Relaxed surfaces of MnNb17O18 (Pmmm)

Miller indices refer to the conventional cell with roughly a = 4.2 Å, b = 4.2 Å, c = 25.3 Å. A slab's termination, or an adsorbate's site, needn't be the most stable one. Unless it was free, the lattice is the bulk crystal's, which may come from another functional.

A (001) slab (2 Mn, 34 Nb and 36 O atoms), relaxed in r2SCAN with the first 48 atoms held:
72
Lattice="4.2137 0 0 0 8.3917 0 0 0 38.0154" pbc="T T F"
O 2.107 0 11.622
O 0 2.098 11.612
Nb 2.107 2.098 11.636
O 2.107 4.196 11.622
O 0 6.294 11.612
Nb 2.107 6.294 11.636
O 0 0 13.736
Nb 2.107 0 13.73
Nb 0 2.098 13.724
O 0 4.196 13.736
Nb 2.107 4.196 13.73
Nb 0 6.294 13.724
O 2.107 0 15.84
O 0 2.098 15.839
Nb 2.107 2.098 15.845
O 2.107 4.196 15.84
O 0 6.294 15.839
Nb 2.107 6.294 15.845
O 0 0 17.952
Nb 2.107 0 17.952
Nb 0 2.098 17.952
O 0 4.196 17.952
Nb 2.107 4.196 17.952
Nb 0 6.294 17.952
O 2.107 0 20.064
O 0 2.098 20.065
Nb 2.107 2.098 20.059
O 2.107 4.196 20.064
O 0 6.294 20.065
Nb 2.107 6.294 20.059
O 0 0 22.167
Nb 2.107 0 22.173
Nb 0 2.098 22.18
O 0 4.196 22.167
Nb 2.107 4.196 22.173
Nb 0 6.294 22.18
O 2.107 0 24.282
O 0 2.098 24.292
Nb 2.107 2.098 24.268
O 2.107 4.196 24.282
O 0 6.294 24.292
Nb 2.107 6.294 24.268
O 0 0 26.361
Nb 2.107 0 26.417
Nb 0 2.098 26.415
O 0 4.196 26.361
Nb 2.107 4.196 26.417
Nb 0 6.294 26.415
O 2.107 0 7.419
O 0 2.098 7.418
O 2.107 4.196 7.419
O 0 6.294 7.418
Nb 2.107 2.098 7.522
Nb 2.107 6.294 7.522
Nb 2.107 0 9.443
Nb 0 2.098 9.439
Nb 2.107 4.196 9.443
Nb 0 6.294 9.439
O 0 0 9.572
O 0 4.196 9.572
O 2.107 0 28.475
O 0 2.098 28.525
O 2.107 4.196 28.475
O 0 6.294 28.525
Nb 2.107 2.098 28.579
Nb 2.107 6.294 28.579
Nb 0 2.098 30.542
Nb 0 6.294 30.542
Mn 2.107 0 30.61
Mn 2.107 4.196 30.61
O 0 0 30.868
O 0 4.196 30.868
